Relaxed structures from a DFT study of SiF4 adsorbed on bare Ru(0001)

They can include metastable forms and reference structures, such as a clean host or a free molecule. Learned potentials proposed many of the starting structures, and made any amorphous part.

A slab (F4Ru64Si), relaxed in r2SCAN+rVV10 with the first 32 atoms held:
69
Lattice="10.788 0 0 -5.394 9.3427 0 0 0 23" pbc="T T F"
Ru 0 1.557 5
Ru 2.697 1.557 5
Ru 5.394 1.557 5
Ru 8.091 1.557 5
Ru -1.349 3.893 5
Ru 1.349 3.893 5
Ru 4.045 3.893 5
Ru 6.743 3.893 5
Ru -2.697 6.229 5
Ru 0 6.229 5
Ru 2.697 6.229 5
Ru 5.394 6.229 5
Ru -4.045 8.564 5
Ru -1.349 8.564 5
Ru 1.349 8.564 5
Ru 4.045 8.564 5
Ru 1.349 0.779 7.126
Ru 4.045 0.779 7.126
Ru 6.743 0.779 7.126
Ru 9.44 0.779 7.126
Ru 0 3.114 7.126
Ru 2.697 3.114 7.126
Ru 5.394 3.114 7.126
Ru 8.091 3.114 7.126
Ru -1.349 5.45 7.126
Ru 1.349 5.45 7.126
Ru 4.045 5.45 7.126
Ru 6.743 5.45 7.126
Ru -2.697 7.786 7.126
Ru 0 7.786 7.126
Ru 2.697 7.786 7.126
Ru 5.394 7.786 7.126
Ru 0.011 1.551 9.247
Ru 2.706 1.551 9.247
Ru 5.404 1.551 9.247
Ru 8.1 1.551 9.246
Ru -1.339 3.888 9.246
Ru 1.359 3.888 9.248
Ru 4.055 3.887 9.246
Ru 6.752 3.888 9.248
Ru -2.687 6.223 9.247
Ru 0.009 6.224 9.247
Ru 2.707 6.223 9.246
Ru 5.404 6.223 9.245
Ru -4.036 8.559 9.247
Ru 1.357 8.559 9.247
Ru 4.055 8.558 9.248
Ru -1.339 8.559 9.254
Ru 1.349 0.778 11.295
Ru 4.051 0.784 11.302
Ru 6.752 0.779 11.295
Ru 9.444 0.775 11.297
Ru 0.006 3.112 11.296
Ru 2.701 3.113 11.296
Ru 5.4 3.113 11.296
Ru 8.095 3.112 11.296
Ru -1.344 5.442 11.295
Ru 1.354 5.446 11.296
Ru 4.051 5.447 11.297
Ru 6.747 5.445 11.296
Ru -2.699 7.779 11.302
Ru 0.012 7.779 11.302
Ru 2.704 7.783 11.296
Ru 5.397 7.783 11.296
F 4.048 0.701 14.327
F -2.629 7.822 14.325
F -0.063 7.822 14.324
Si -1.346 8.562 14.829
F -1.345 8.56 16.387

A slab (F4Ru64Si), relaxed in r2SCAN+rVV10 with the first 32 atoms held:
69
Lattice="10.788 0 0 -5.394 9.3427 0 0 0 23" pbc="T T F"
Ru 0 1.557 5
Ru 2.697 1.557 5
Ru 5.394 1.557 5
Ru 8.091 1.557 5
Ru -1.349 3.893 5
Ru 1.349 3.893 5
Ru 4.045 3.893 5
Ru 6.743 3.893 5
Ru -2.697 6.229 5
Ru 0 6.229 5
Ru 2.697 6.229 5
Ru 5.394 6.229 5
Ru -4.045 8.564 5
Ru -1.349 8.564 5
Ru 1.349 8.564 5
Ru 4.045 8.564 5
Ru 1.349 0.779 7.126
Ru 4.045 0.779 7.126
Ru 6.743 0.779 7.126
Ru 9.44 0.779 7.126
Ru 0 3.114 7.126
Ru 2.697 3.114 7.126
Ru 5.394 3.114 7.126
Ru 8.091 3.114 7.126
Ru -1.349 5.45 7.126
Ru 1.349 5.45 7.126
Ru 4.045 5.45 7.126
Ru 6.743 5.45 7.126
Ru -2.697 7.786 7.126
Ru 0 7.786 7.126
Ru 2.697 7.786 7.126
Ru 5.394 7.786 7.126
Ru 0.01 1.552 9.247
Ru 2.706 1.552 9.247
Ru 5.404 1.552 9.246
Ru 8.101 1.552 9.246
Ru -1.339 3.888 9.247
Ru 4.054 3.888 9.247
Ru 6.752 3.887 9.248
Ru -2.686 6.223 9.247
Ru 0.009 6.223 9.247
Ru 2.707 6.223 9.247
Ru 5.403 6.223 9.246
Ru -4.036 8.56 9.247
Ru -1.338 8.559 9.248
Ru 1.358 8.559 9.246
Ru 4.055 8.559 9.248
Ru 1.358 3.888 9.254
Ru 1.353 0.77 11.296
Ru 4.051 0.774 11.296
Ru 6.747 0.776 11.297
Ru 9.444 0.774 11.296
Ru -0.002 3.108 11.302
Ru 2.709 3.108 11.302
Ru 5.401 3.112 11.296
Ru 8.094 3.112 11.296
Ru 6.747 5.446 11.296
Ru -1.348 5.45 11.295
Ru 1.354 5.456 11.302
Ru 4.055 5.45 11.295
Ru -2.691 7.784 11.297
Ru 0.004 7.784 11.296
Ru 2.703 7.784 11.296
Ru 5.398 7.784 11.296
F 0.073 3.145 14.324
F 2.637 3.159 14.327
F 1.342 5.374 14.331
Si 1.35 3.892 14.831
F 1.349 3.889 16.389

A slab (F4Ru64Si), relaxed in rev-vdW-DF2 with the first 32 atoms held:
69
Lattice="10.8452 0 0 -5.4226 9.3922 0 0 0 23.1219" pbc="T T F"
Ru 0 1.565 5.027
Ru 2.711 1.565 5.027
Ru 5.423 1.565 5.027
Ru 8.134 1.565 5.027
Ru -1.356 3.914 5.027
Ru 1.356 3.914 5.027
Ru 4.066 3.914 5.027
Ru 6.779 3.914 5.027
Ru -2.711 6.262 5.027
Ru 0 6.262 5.027
Ru 2.711 6.262 5.027
Ru 5.423 6.262 5.027
Ru -4.066 8.609 5.027
Ru -1.356 8.609 5.027
Ru 1.356 8.609 5.027
Ru 4.066 8.609 5.027
Ru 1.356 0.783 7.164
Ru 4.066 0.783 7.164
Ru 6.779 0.783 7.164
Ru 9.49 0.783 7.164
Ru 0 3.131 7.164
Ru 2.711 3.131 7.164
Ru 5.423 3.131 7.164
Ru 8.134 3.131 7.164
Ru -1.356 5.479 7.164
Ru 1.356 5.479 7.164
Ru 4.066 5.479 7.164
Ru 6.779 5.479 7.164
Ru -2.711 7.827 7.164
Ru 0 7.827 7.164
Ru 2.711 7.827 7.164
Ru 5.423 7.827 7.164
Ru 0.007 1.562 9.294
Ru 2.718 1.561 9.299
Ru 5.43 1.562 9.294
Ru 8.141 1.561 9.296
Ru -1.348 3.909 9.295
Ru 1.362 3.909 9.294
Ru 4.074 3.909 9.294
Ru 6.785 3.909 9.294
Ru -2.704 6.258 9.294
Ru 0.007 6.258 9.295
Ru 2.718 6.258 9.294
Ru 5.429 6.258 9.295
Ru -4.059 8.605 9.294
Ru -1.349 8.606 9.294
Ru 1.363 8.606 9.295
Ru 4.074 8.606 9.294
Ru 1.356 0.78 11.36
Ru 4.072 0.78 11.36
Ru 6.782 0.781 11.358
Ru 9.492 0.781 11.358
Ru 0.001 3.13 11.357
Ru 2.714 3.132 11.359
Ru 5.427 3.13 11.357
Ru 8.137 3.129 11.358
Ru -1.353 5.478 11.358
Ru 1.358 5.478 11.357
Ru 4.07 5.478 11.357
Ru 6.781 5.477 11.358
Ru -2.708 7.823 11.357
Ru 0.003 7.825 11.358
Ru 2.714 7.825 11.358
Ru 5.425 7.825 11.357
F 1.37 0.842 14.667
F 3.95 0.847 14.697
F 2.656 3.079 14.673
Si 2.653 1.592 15.194
F 2.634 1.598 16.767

A slab (F4Ru64Si), relaxed in vdW-DF2 with the first 32 atoms held:
69
Lattice="11.1785 0 0 -5.5893 9.6809 0 0 0 23.8326" pbc="T T F"
Ru 0 1.613 5.181
Ru 2.795 1.613 5.181
Ru 5.589 1.613 5.181
Ru 8.384 1.613 5.181
Ru -1.398 4.034 5.181
Ru 1.398 4.034 5.181
Ru 4.191 4.034 5.181
Ru 6.987 4.034 5.181
Ru -2.795 6.455 5.181
Ru 0 6.455 5.181
Ru 2.795 6.455 5.181
Ru 5.589 6.455 5.181
Ru -4.191 8.874 5.181
Ru -1.398 8.874 5.181
Ru 1.398 8.874 5.181
Ru 4.191 8.874 5.181
Ru 1.398 0.807 7.384
Ru 4.191 0.807 7.384
Ru 6.987 0.807 7.384
Ru 9.782 0.807 7.384
Ru 0 3.227 7.384
Ru 2.795 3.227 7.384
Ru 5.589 3.227 7.384
Ru 8.384 3.227 7.384
Ru -1.398 5.647 7.384
Ru 1.398 5.647 7.384
Ru 4.191 5.647 7.384
Ru 6.987 5.647 7.384
Ru -2.795 8.068 7.384
Ru 0 8.068 7.384
Ru 2.795 8.068 7.384
Ru 5.589 8.068 7.384
Ru 0.006 1.61 9.58
Ru 2.801 1.61 9.584
Ru 5.596 1.61 9.58
Ru 8.39 1.61 9.581
Ru -1.391 4.03 9.58
Ru 1.403 4.03 9.58
Ru 4.199 4.03 9.58
Ru 6.993 4.03 9.58
Ru -2.788 6.451 9.58
Ru 0.007 6.451 9.581
Ru 2.801 6.451 9.58
Ru 5.595 6.451 9.581
Ru -4.185 8.87 9.58
Ru -1.391 8.871 9.58
Ru 1.404 8.871 9.58
Ru 4.198 8.871 9.58
Ru 1.397 0.804 11.706
Ru 4.198 0.804 11.706
Ru 6.989 0.806 11.705
Ru 9.784 0.806 11.705
Ru 0.001 3.227 11.704
Ru 2.797 3.23 11.706
Ru 5.594 3.227 11.704
Ru 8.386 3.225 11.705
Ru -1.394 5.646 11.705
Ru 1.399 5.646 11.705
Ru 4.195 5.646 11.705
Ru 6.989 5.646 11.705
Ru -2.792 8.064 11.704
Ru 0.003 8.066 11.705
Ru 2.797 8.066 11.705
Ru 5.592 8.066 11.705
F 1.499 0.884 15.149
F 4.094 0.86 15.145
F 2.817 3.119 15.142
Si 2.804 1.622 15.668
F 2.807 1.626 17.253
